Relaxed structures from a DFT study of Zn on Ga's site at the extrinsic stacking fault on (0001) in GaN (P63mc)

They can include metastable forms and reference structures, such as a clean host or a free molecule. Learned potentials proposed many of the starting structures, and made any amorphous part.

A guest at one site (Ga131N132Zn, charge -1), relaxed in r2SCAN:
264
Lattice="9.551 -5.5143 0 0 11.0286 0 0 0 28.5262" pbc="T T T"
N 4.776 -2.758 1.945
N 7.959 -2.758 1.944
N 0 0 1.943
N 3.184 0 1.944
N 6.367 0 1.945
N 1.592 2.757 1.944
N 4.776 2.757 1.945
N 7.959 2.757 1.944
N 0 5.514 1.945
N 3.184 5.514 1.945
N 6.367 5.514 1.944
N 1.592 8.271 1.944
Ga 6.368 -3.677 2.583
Ga 1.592 -0.919 2.583
Ga 4.776 -0.919 2.584
Ga 7.959 -0.92 2.584
Ga 0 1.838 2.583
Ga 3.184 1.838 2.583
Ga 6.368 1.838 2.584
Ga 1.592 4.595 2.584
Ga 4.776 4.595 2.584
Ga 7.959 4.595 2.583
Ga 0 7.352 2.583
Ga 3.184 7.352 2.584
N 6.368 -3.677 4.535
N 1.592 -0.92 4.535
N 4.776 -0.92 4.535
N 7.959 -0.92 4.535
N 0 1.837 4.535
N 3.184 1.837 4.535
N 6.368 1.837 4.535
N 1.592 4.595 4.535
N 4.776 4.595 4.535
N 7.96 4.595 4.535
N 0 7.352 4.535
N 3.184 7.352 4.535
Ga 4.776 -2.758 5.178
Ga 7.96 -2.758 5.178
Ga 0 -0.001 5.178
Ga 3.184 -0.001 5.178
Ga 6.368 -0.001 5.178
Ga 1.592 2.757 5.178
Ga 4.776 2.757 5.178
Ga 7.959 2.757 5.178
Ga 0 5.514 5.178
Ga 3.184 5.514 5.178
Ga 6.368 5.514 5.178
Ga 1.592 8.271 5.178
N 4.776 -2.758 7.127
N 7.96 -2.758 7.127
N 0 -0.001 7.127
N 3.184 -0.001 7.127
N 6.368 -0.001 7.127
N 1.592 2.757 7.127
N 4.776 2.757 7.127
N 7.959 2.757 7.127
N 0 5.514 7.127
N 3.184 5.514 7.127
N 6.368 5.513 7.127
N 1.592 8.271 7.127
Ga 6.368 -3.677 7.773
Ga 1.592 -0.92 7.773
Ga 4.776 -0.92 7.774
Ga 7.96 -0.92 7.774
Ga 0 1.837 7.773
Ga 3.184 1.837 7.773
Ga 6.368 1.837 7.774
Ga 1.592 4.595 7.774
Ga 4.776 4.595 7.774
Ga 7.96 4.595 7.773
Ga 0 7.352 7.773
Ga 3.184 7.352 7.774
N 6.369 -3.677 9.718
N 1.592 -0.919 9.719
N 4.776 -0.92 9.72
N 7.96 -0.919 9.72
N 0.001 1.838 9.719
N 3.184 1.837 9.718
N 6.368 1.837 9.72
N 1.592 4.595 9.72
N 4.776 4.595 9.72
N 7.96 4.595 9.719
N 0.001 7.353 9.718
N 3.184 7.352 9.72
Ga 4.777 -2.758 10.367
Ga 7.96 -2.758 10.368
Ga 0.001 0 10.368
Ga 3.184 0 10.368
Ga 6.368 0 10.369
Ga 1.592 2.756 10.368
Ga 4.775 2.756 10.367
Ga 7.96 2.757 10.368
Ga 0.001 5.515 10.367
Ga 3.184 5.514 10.369
Ga 6.368 5.514 10.368
Ga 1.592 8.271 10.368
N 4.779 -2.759 12.311
N 7.96 -2.758 12.312
N 0.001 0 12.313
N 3.184 -0.001 12.312
N 6.368 0 12.316
N 1.592 2.757 12.312
N 4.773 2.755 12.311
N 7.96 2.757 12.312
N 0.001 5.518 12.311
N 3.184 5.514 12.316
N 6.368 5.514 12.312
N 1.592 8.272 12.312
Ga 7.961 -4.596 12.97
Ga 3.186 -1.84 12.964
Ga 6.37 -1.84 12.968
Ga 1.591 0.918 12.97
Ga 4.774 0.918 12.968
Ga 7.96 0.921 12.968
Ga 0.001 3.678 12.964
Ga 3.183 3.675 12.968
Ga 6.366 3.675 12.964
Ga 1.592 6.435 12.968
Ga 4.778 6.432 12.968
Ga 0 9.191 12.97
N 7.961 -4.596 14.909
N 3.192 -1.843 14.9
N 6.371 -1.839 14.912
N 1.591 0.918 14.909
N 4.774 0.917 14.913
N 7.959 0.922 14.912
N 0 3.684 14.9
N 3.181 3.675 14.913
N 6.36 3.671 14.9
N 1.593 6.436 14.913
N 4.778 6.431 14.913
N 0.001 9.191 14.909
Ga 6.374 -3.68 15.565
Ga 1.595 -0.921 15.576
Ga 4.775 -0.923 15.563
Ga 7.963 -0.918 15.563
Ga 0.001 1.841 15.576
Ga 3.178 1.834 15.565
Ga 6.365 1.84 15.563
Ga 1.589 4.596 15.563
Ga 4.777 4.591 15.563
Ga 7.957 4.593 15.576
Ga 0 7.359 15.565
Ga 3.187 7.354 15.563
N 6.369 -3.677 17.512
N 1.648 -0.952 17.487
N 4.787 -0.922 17.511
N 7.956 -0.908 17.511
N 3.183 1.837 17.512
N 6.359 1.829 17.511
N 0 1.903 17.487
N 1.596 4.607 17.511
N 4.764 4.592 17.511
N 7.903 4.562 17.487
N 3.192 7.344 17.511
N 0 7.353 17.512
Ga 7.975 -2.761 18.146
Ga 3.173 -0.012 18.145
Ga 1.577 2.753 18.146
Ga 7.955 2.772 18.146
Ga 6.379 5.503 18.145
Ga 1.596 8.286 18.145
Ga 4.779 -2.759 18.15
Zn 0 0 18.151
Ga 6.368 -0.001 18.152
Ga 4.773 2.755 18.15
Ga 0 5.518 18.15
Ga 3.184 5.514 18.152
N 4.776 -2.758 20.108
N 7.959 -2.755 20.107
N 3.186 -0.002 20.107
N 6.367 -0.001 20.109
N 1.592 2.759 20.107
N 4.775 2.756 20.108
N 7.957 2.755 20.107
N 0 5.515 20.107
N 3.184 5.514 20.109
N 6.366 5.512 20.107
N 1.594 8.27 20.107
N 0 0 20.179
Ga 6.372 -3.679 20.735
Ga 1.58 -0.912 20.738
Ga 4.773 -0.919 20.738
Ga 7.96 -0.922 20.739
Ga 0 1.823 20.738
Ga 3.18 1.835 20.736
Ga 6.369 1.84 20.738
Ga 1.592 4.592 20.739
Ga 4.778 4.596 20.738
Ga 7.972 4.602 20.738
Ga 0 7.357 20.735
Ga 3.182 7.354 20.739
N 6.368 -3.677 22.699
N 1.6 -0.924 22.71
N 4.777 -0.92 22.699
N 7.959 -0.918 22.699
N 0 1.847 22.71
N 3.183 1.837 22.699
N 6.366 1.837 22.699
N 1.592 4.597 22.699
N 4.774 4.594 22.699
N 7.952 4.59 22.71
N 0 7.352 22.699
N 3.185 7.351 22.699
Ga 4.777 -2.758 23.329
Ga 7.96 -2.757 23.332
Ga 0 0 23.319
Ga 3.184 -0.002 23.332
Ga 6.367 -0.001 23.33
Ga 1.591 2.758 23.332
Ga 4.775 2.756 23.329
Ga 7.958 2.757 23.332
Ga 0 5.515 23.329
Ga 3.184 5.514 23.33
Ga 6.367 5.513 23.332
Ga 1.593 8.271 23.332
N 4.775 -2.758 25.29
N 7.958 -2.757 25.292
N 0 -0.001 25.287
N 3.186 0 25.292
N 6.367 -0.001 25.29
N 1.594 2.758 25.292
N 4.776 2.757 25.29
N 7.959 2.754 25.292
N 0 5.513 25.29
N 3.184 5.514 25.29
N 6.366 5.515 25.292
N 1.592 8.269 25.292
Ga 6.367 -3.676 25.924
Ga 1.591 -0.919 25.92
Ga 4.776 -0.92 25.923
Ga 7.959 -0.92 25.923
Ga 0 1.836 25.92
Ga 3.184 1.838 25.924
Ga 6.367 1.837 25.923
Ga 1.592 4.595 25.923
Ga 4.775 4.595 25.923
Ga 7.96 4.595 25.92
Ga 0 7.351 25.924
Ga 3.184 7.352 25.923
N 6.367 -3.677 27.881
N 1.592 -0.92 27.879
N 4.776 -0.92 27.881
N 7.959 -0.919 27.881
N 0 1.838 27.879
N 3.184 1.838 27.881
N 6.367 1.837 27.881
N 1.592 4.595 27.881
N 4.775 4.594 27.881
N 7.959 4.595 27.879
N 0 7.352 27.881
N 3.184 7.352 27.881
Ga 4.776 -2.758 28.517
Ga 7.96 -2.758 28.515
Ga 0 -0.001 28.514
Ga 3.184 -0.001 28.515
Ga 6.367 -0.001 28.517
Ga 1.592 2.757 28.515
Ga 4.776 2.757 28.517
Ga 7.959 2.757 28.515
Ga 0 5.514 28.517
Ga 3.184 5.514 28.517
Ga 6.368 5.514 28.515
Ga 1.592 8.271 28.515

A guest at one site (Ga131N132Zn, charge -1), relaxed in r2SCAN:
264
Lattice="9.551 -5.5143 0 0 11.0286 0 0 0 28.5262" pbc="T T T"
N 7.958 -2.757 1.951
N 0.001 0 1.95
N 3.184 -0.009 1.962
N 6.367 0 1.95
N 1.584 2.762 1.962
N 4.784 2.762 1.963
N 7.961 2.758 1.951
N -0.001 5.515 1.951
N 3.184 5.514 1.95
N 6.369 5.515 1.951
N 1.592 8.27 1.951
N 4.776 8.27 1.951
Ga 6.368 -3.676 2.581
Ga 1.593 -0.92 2.584
Ga 4.775 -0.92 2.584
Ga 7.959 -0.919 2.581
Ga 0 1.839 2.584
Ga 3.184 1.838 2.57
Ga 6.368 1.839 2.584
Ga 1.591 4.595 2.584
Ga 4.777 4.595 2.584
Ga 7.961 4.596 2.581
Ga 0 7.352 2.581
Ga 3.184 7.351 2.581
N 6.368 -3.676 4.541
N 9.55 -3.677 4.544
N 4.778 -0.92 4.544
N 7.96 -0.919 4.541
N 3.184 1.838 4.538
N 6.37 1.837 4.544
N 1.592 4.597 4.544
N 4.776 4.597 4.544
N 7.959 4.595 4.541
N 0 7.352 4.541
N 3.184 7.353 4.541
N 1.59 10.108 4.544
Ga 4.776 -2.757 5.175
Ga 7.959 -2.757 5.175
Ga 0 0 5.175
Ga 3.184 0.001 5.171
Ga 6.368 0 5.175
Ga 1.593 2.757 5.171
Ga 4.775 2.757 5.171
Ga 7.96 2.757 5.175
Ga 0 5.515 5.175
Ga 3.184 5.515 5.175
Ga 6.368 5.515 5.175
Ga 1.592 8.271 5.175
N 4.776 -2.758 7.132
N 7.959 -2.757 7.132
N 0 0 7.133
N 3.184 0 7.13
N 6.368 0 7.133
N 1.592 2.757 7.13
N 4.776 2.757 7.13
N 7.96 2.757 7.132
N 0 5.514 7.132
N 3.184 5.515 7.133
N 6.368 5.514 7.132
N 1.592 8.271 7.132
Ga 6.368 -3.676 7.768
Ga 1.593 -0.919 7.767
Ga 4.776 -0.919 7.767
Ga 7.96 -0.919 7.768
Ga 0.001 1.838 7.767
Ga 3.184 1.838 7.766
Ga 6.367 1.838 7.767
Ga 1.592 4.595 7.767
Ga 4.776 4.595 7.767
Ga 7.96 4.595 7.768
Ga 0 7.352 7.768
Ga 3.184 7.352 7.768
N 6.368 -3.676 9.723
N 1.592 -0.919 9.722
N 4.776 -0.919 9.722
N 7.96 -0.919 9.723
N 0 1.838 9.722
N 3.184 1.838 9.721
N 6.368 1.838 9.722
N 1.592 4.595 9.722
N 4.776 4.595 9.722
N 7.96 4.595 9.723
N 0 7.352 9.723
N 3.184 7.352 9.723
Ga 4.776 -2.757 10.36
Ga 7.96 -2.757 10.36
Ga 0.001 0 10.36
Ga 3.184 0 10.359
Ga 6.368 0 10.36
Ga 1.592 2.757 10.359
Ga 4.776 2.757 10.359
Ga 7.959 2.757 10.36
Ga 0.001 5.514 10.36
Ga 3.184 5.514 10.36
Ga 6.368 5.514 10.36
Ga 1.592 8.272 10.36
N 4.776 -2.757 12.314
N 7.96 -2.757 12.314
N 0 0 12.313
N 3.184 0 12.313
N 6.368 0 12.313
N 1.592 2.757 12.313
N 4.776 2.757 12.313
N 7.959 2.757 12.314
N 0 5.514 12.314
N 3.184 5.514 12.313
N 6.368 5.514 12.314
N 1.592 8.271 12.314
Ga 7.96 -4.595 12.958
Ga 3.184 -1.838 12.957
Ga 6.368 -1.838 12.958
Ga 1.592 0.919 12.957
Ga 4.776 0.919 12.957
Ga 7.96 0.919 12.958
Ga 0 3.676 12.957
Ga 3.184 3.676 12.957
Ga 6.368 3.676 12.957
Ga 1.592 6.433 12.958
Ga 4.776 6.433 12.958
Ga 0 9.19 12.958
N 7.959 -4.595 14.908
N 3.184 -1.838 14.908
N 6.368 -1.838 14.908
N 1.592 0.919 14.908
N 4.776 0.919 14.908
N 7.959 0.919 14.908
N 0 3.676 14.908
N 3.184 3.676 14.908
N 6.367 3.676 14.908
N 1.592 6.433 14.908
N 4.776 6.433 14.908
N 0 9.19 14.908
Ga 6.368 -3.676 15.555
Ga 1.592 -0.919 15.555
Ga 4.776 -0.919 15.555
Ga 7.96 -0.919 15.555
Ga 0 1.838 15.555
Ga 3.184 1.838 15.555
Ga 6.368 1.838 15.555
Ga 1.592 4.595 15.555
Ga 4.776 4.595 15.555
Ga 7.959 4.595 15.555
Ga 0 7.352 15.555
Ga 3.184 7.352 15.555
N 6.368 -3.676 17.503
N 1.592 -0.919 17.503
N 4.776 -0.919 17.503
N 7.96 -0.919 17.502
N 0 1.838 17.503
N 3.184 1.838 17.502
N 6.368 1.838 17.503
N 1.592 4.595 17.503
N 4.776 4.595 17.503
N 7.959 4.595 17.502
N 0 7.352 17.503
N 3.184 7.353 17.502
Ga 4.776 -2.758 18.155
Ga 7.959 -2.757 18.155
Ga 0 0 18.154
Ga 3.184 0 18.156
Ga 6.368 0 18.154
Ga 1.592 2.757 18.156
Ga 4.775 2.757 18.156
Ga 7.96 2.757 18.155
Ga 0 5.514 18.155
Ga 3.184 5.515 18.154
Ga 6.368 5.514 18.155
Ga 1.592 8.271 18.155
N 7.959 -2.757 20.098
N 3.184 0 20.097
N 6.369 -0.001 20.096
N 1.592 2.757 20.097
N 4.776 2.757 20.097
N 7.96 2.758 20.098
N -0.001 5.514 20.098
N 3.184 5.515 20.096
N 6.369 5.514 20.098
N 1.592 8.27 20.098
N 4.776 8.27 20.098
N -0.001 11.028 20.096
Ga 1.592 -0.919 20.75
Ga 4.776 -0.919 20.75
Ga 0 1.837 20.75
Ga 6.368 1.837 20.75
Ga 1.593 4.595 20.75
Ga 4.775 4.595 20.75
Ga 6.368 -3.676 20.751
Ga 7.959 -0.919 20.752
Ga 3.184 1.838 20.758
Ga 7.96 4.595 20.752
Ga 0 7.352 20.751
Ga 3.184 7.352 20.752
N 6.368 -3.676 22.694
N 9.548 -3.679 22.687
N 4.78 -0.921 22.687
N 7.961 -0.92 22.695
N 3.184 1.838 22.693
N 6.371 1.835 22.687
N 1.593 4.6 22.687
N 4.775 4.6 22.687
N 7.958 4.594 22.695
N 0 7.352 22.694
N 3.184 7.354 22.695
N 1.588 10.108 22.687
Ga 4.777 -2.754 23.346
Ga 7.962 -2.759 23.346
Ga 0.002 0.001 23.344
Ga 6.366 0.001 23.344
Ga 7.957 2.755 23.346
Ga 0.003 5.513 23.346
Ga 3.184 5.512 23.344
Ga 6.365 5.513 23.346
Ga 1.591 8.274 23.346
Ga 3.184 -0.001 23.359
Ga 1.591 2.758 23.359
Ga 4.777 2.758 23.359
N 7.948 -2.756 25.292
N 3.184 -0.067 25.268
N 0.001 0 25.291
N 6.367 0 25.291
N 9.544 0.009 25.292
N 1.534 2.79 25.268
N 4.834 2.79 25.268
N 7.971 2.758 25.292
N 3.184 5.514 25.291
N 6.375 5.524 25.292
N 1.587 8.26 25.292
N 4.78 8.261 25.292
Ga 6.368 -3.676 25.932
Ga 1.606 -0.915 25.924
Ga 4.762 -0.915 25.924
Ga 7.957 -0.918 25.927
Ga 0.011 1.848 25.924
Zn 3.184 1.838 25.939
Ga 6.357 1.848 25.924
Ga 1.589 4.581 25.924
Ga 4.779 4.581 25.924
Ga 7.962 4.596 25.927
Ga 3.184 7.35 25.927
Ga 0 7.352 25.932
N 6.368 -3.676 27.888
N 9.549 -3.675 27.885
N 4.776 -0.921 27.885
N 7.959 -0.919 27.885
N 6.37 1.839 27.885
N 1.59 4.596 27.885
N 4.778 4.597 27.885
N 7.96 4.596 27.885
N 0 7.352 27.888
N 3.184 7.352 27.885
N 1.592 10.107 27.885
N 3.184 1.838 27.962
Ga 4.775 -2.755 28.517
Ga 7.962 -2.758 28.517
Ga 0.004 0.002 28.514
Ga 3.184 0.013 28.517
Ga 6.364 0.002 28.514
Ga 1.604 2.75 28.517
Ga 4.764 2.75 28.517
Ga 7.957 2.756 28.517
Ga 0.002 5.512 28.517
Ga 3.184 5.51 28.514
Ga 6.366 5.512 28.517
Ga 1.593 8.274 28.517

A guest at one site (Ga131N132Zn, charge -1), relaxed in r2SCAN:
264
Lattice="9.551 -5.5143 0 0 11.0286 0 0 0 28.5262" pbc="T T T"
Zn 0.001 0 0.005
Ga 6.368 0 -0.002
Ga 3.184 5.514 -0.002
N 4.777 -2.758 1.951
N 7.96 -2.755 1.952
N 0.001 0 2.028
N 3.186 -0.001 1.952
N 6.368 0 1.955
N 1.593 2.759 1.952
N 4.776 2.757 1.951
N 7.958 2.756 1.952
N 0.001 5.515 1.951
N 3.184 5.514 1.955
N 6.366 5.513 1.952
N 1.594 8.27 1.952
Ga 6.372 -3.679 2.58
Ga 1.581 -0.912 2.583
Ga 4.774 -0.918 2.583
Ga 7.961 -0.922 2.583
Ga 0.001 1.825 2.583
Ga 3.18 1.836 2.58
Ga 6.37 1.84 2.583
Ga 1.592 4.593 2.583
Ga 4.779 4.596 2.583
Ga 7.972 4.602 2.583
Ga 0.001 7.357 2.58
Ga 3.183 7.354 2.583
N 6.368 -3.676 4.543
N 4.778 -0.92 4.543
N 7.96 -0.917 4.543
N 3.184 1.838 4.543
N 6.367 1.837 4.543
N 1.593 4.597 4.543
N 4.775 4.595 4.543
N 0.001 7.353 4.543
N 3.186 7.351 4.543
N 1.601 -0.924 4.555
N 0.001 1.847 4.555
N 7.952 4.591 4.555
Ga 4.777 -2.758 5.174
Ga 7.96 -2.756 5.176
Ga 0.001 0 5.162
Ga 3.185 -0.001 5.176
Ga 6.368 0 5.174
Ga 1.592 2.758 5.176
Ga 4.775 2.757 5.174
Ga 7.959 2.757 5.176
Ga 0.001 5.515 5.174
Ga 3.184 5.514 5.174
Ga 6.368 5.513 5.176
Ga 1.594 8.271 5.176
N 4.776 -2.757 7.134
N 7.958 -2.756 7.136
N 0.001 0 7.131
N 3.186 0.001 7.136
N 6.368 0 7.134
N 1.594 2.758 7.136
N 4.777 2.757 7.134
N 7.96 2.755 7.136
N 0.001 5.514 7.134
N 3.184 5.514 7.134
N 6.366 5.515 7.136
N 1.593 8.269 7.136
Ga 6.367 -3.676 7.768
Ga 1.592 -0.919 7.763
Ga 4.776 -0.919 7.767
Ga 7.96 -0.919 7.767
Ga 0.001 1.837 7.763
Ga 3.185 1.838 7.768
Ga 6.368 1.838 7.767
Ga 1.593 4.595 7.767
Ga 4.776 4.595 7.767
Ga 7.961 4.596 7.763
Ga 0.001 7.351 7.768
Ga 3.185 7.352 7.767
N 6.368 -3.676 9.725
N 1.593 -0.919 9.723
N 4.777 -0.919 9.725
N 7.96 -0.919 9.725
N 0.001 1.838 9.723
N 3.185 1.838 9.725
N 6.368 1.838 9.725
N 1.593 4.596 9.725
N 4.776 4.595 9.725
N 7.96 4.595 9.723
N 0.001 7.352 9.725
N 3.185 7.352 9.725
Ga 4.776 -2.757 10.359
Ga 7.96 -2.757 10.358
Ga 0.001 0 10.356
Ga 3.184 0 10.358
Ga 6.368 0 10.359
Ga 1.592 2.757 10.358
Ga 4.776 2.757 10.359
Ga 7.96 2.758 10.358
Ga 0.001 5.514 10.359
Ga 3.184 5.514 10.359
Ga 6.368 5.514 10.358
Ga 1.593 8.272 10.358
N 4.776 -2.757 12.316
N 7.96 -2.757 12.315
N 0.001 0 12.314
N 3.184 0 12.315
N 6.368 0 12.316
N 1.592 2.757 12.315
N 4.776 2.757 12.316
N 7.96 2.757 12.315
N 0.001 5.514 12.316
N 3.184 5.514 12.316
N 6.368 5.514 12.315
N 1.593 8.272 12.315
Ga 7.96 -4.595 12.955
Ga 3.184 -1.838 12.956
Ga 6.368 -1.838 12.956
Ga 1.592 0.919 12.955
Ga 4.776 0.919 12.956
Ga 7.96 0.919 12.956
Ga 0.001 3.676 12.956
Ga 3.184 3.676 12.956
Ga 6.368 3.676 12.956
Ga 1.593 6.434 12.956
Ga 4.776 6.433 12.956
Ga 0.001 9.191 12.955
N 7.96 -4.595 14.909
N 3.184 -1.838 14.909
N 6.368 -1.838 14.909
N 1.592 0.919 14.909
N 4.776 0.919 14.909
N 7.96 0.919 14.909
N 0.001 3.676 14.909
N 3.184 3.676 14.909
N 6.368 3.676 14.909
N 1.592 6.433 14.909
N 4.776 6.433 14.909
N 0.001 9.191 14.909
Ga 6.368 -3.676 15.553
Ga 1.592 -0.919 15.553
Ga 4.776 -0.919 15.553
Ga 7.96 -0.919 15.553
Ga 0.001 1.838 15.553
Ga 3.184 1.838 15.553
Ga 6.368 1.838 15.553
Ga 1.592 4.595 15.553
Ga 4.776 4.595 15.553
Ga 7.96 4.595 15.553
Ga 0.001 7.353 15.553
Ga 3.184 7.352 15.553
N 6.368 -3.676 17.503
N 1.592 -0.919 17.503
N 4.776 -0.919 17.503
N 7.96 -0.919 17.503
N 0.001 1.838 17.503
N 3.184 1.838 17.503
N 6.368 1.838 17.503
N 1.593 4.595 17.503
N 4.776 4.595 17.503
N 7.96 4.595 17.503
N 0.001 7.353 17.503
N 3.184 7.352 17.503
Ga 4.776 -2.757 18.152
Ga 7.96 -2.757 18.152
Ga 0.001 0 18.152
Ga 3.184 0 18.152
Ga 6.368 0 18.152
Ga 1.592 2.757 18.152
Ga 4.776 2.757 18.152
Ga 7.96 2.757 18.152
Ga 0.001 5.514 18.152
Ga 3.184 5.514 18.152
Ga 6.368 5.514 18.152
Ga 1.593 8.272 18.152
N 4.776 -2.757 20.097
N 7.96 -2.757 20.097
N 0.001 0 20.097
N 3.184 0 20.097
N 6.368 0 20.097
N 1.592 2.757 20.097
N 4.776 2.757 20.097
N 7.96 2.757 20.097
N 0.001 5.514 20.097
N 3.184 5.514 20.097
N 6.368 5.514 20.097
N 1.593 8.271 20.097
Ga 6.368 -3.676 20.747
Ga 1.592 -0.919 20.748
Ga 4.776 -0.919 20.747
Ga 7.96 -0.919 20.747
Ga 0.001 1.837 20.748
Ga 3.185 1.838 20.747
Ga 6.368 1.838 20.747
Ga 1.592 4.595 20.747
Ga 4.776 4.595 20.747
Ga 7.96 4.595 20.748
Ga 0.001 7.352 20.747
Ga 3.185 7.352 20.747
N 6.367 -3.676 22.689
N 1.592 -0.919 22.69
N 4.777 -0.92 22.69
N 7.96 -0.918 22.69
N 0.001 1.838 22.69
N 3.185 1.839 22.689
N 6.367 1.838 22.69
N 1.592 4.596 22.69
N 4.775 4.594 22.69
N 7.96 4.595 22.69
N 0.001 7.351 22.689
N 3.185 7.352 22.69
Ga 4.776 -2.757 23.344
Ga 7.959 -2.758 23.343
Ga 3.184 0 23.343
Ga 6.368 0 23.344
Ga 1.593 2.757 23.343
Ga 4.776 2.757 23.344
Ga 7.96 2.757 23.343
Ga 0.001 5.514 23.344
Ga 3.184 5.514 23.344
Ga 6.368 5.515 23.343
Ga 1.592 8.271 23.343
Ga 0.001 0 23.35
N 4.774 -2.756 25.288
N 7.956 -2.756 25.28
N 0.001 0 25.286
N 3.188 0.003 25.28
N 6.368 0 25.286
N 1.597 2.759 25.28
N 4.778 2.758 25.288
N 7.96 2.752 25.28
N 0.001 5.512 25.288
N 3.184 5.514 25.286
N 6.364 5.517 25.28
N 1.592 8.267 25.28
Ga 6.37 -3.677 25.937
Ga 4.774 -0.917 25.939
Ga 7.959 -0.922 25.939
Ga 3.183 1.837 25.937
Ga 6.371 1.839 25.939
Ga 1.593 4.592 25.939
Ga 4.778 4.597 25.939
Ga 0.001 7.354 25.937
Ga 3.181 7.353 25.939
Ga 1.593 -0.92 25.952
Ga 0.001 1.839 25.952
Ga 7.959 4.594 25.952
N 6.368 -3.676 27.883
N 1.65 -0.952 27.861
N 4.788 -0.92 27.885
N 7.955 -0.908 27.885
N 3.184 1.838 27.883
N 6.361 1.829 27.885
N 0.001 1.905 27.861
N 1.597 4.606 27.885
N 4.764 4.594 27.885
N 7.902 4.562 27.861
N 3.191 7.343 27.885
N 0.001 7.353 27.883
Ga 4.778 -2.758 28.519
Ga 7.974 -2.762 28.517
Ga 3.173 -0.01 28.517
Ga 1.578 2.753 28.517
Ga 4.774 2.756 28.519
Ga 7.956 2.772 28.517
Ga 0.001 5.517 28.519
Ga 6.379 5.504 28.517
Ga 1.596 8.286 28.517
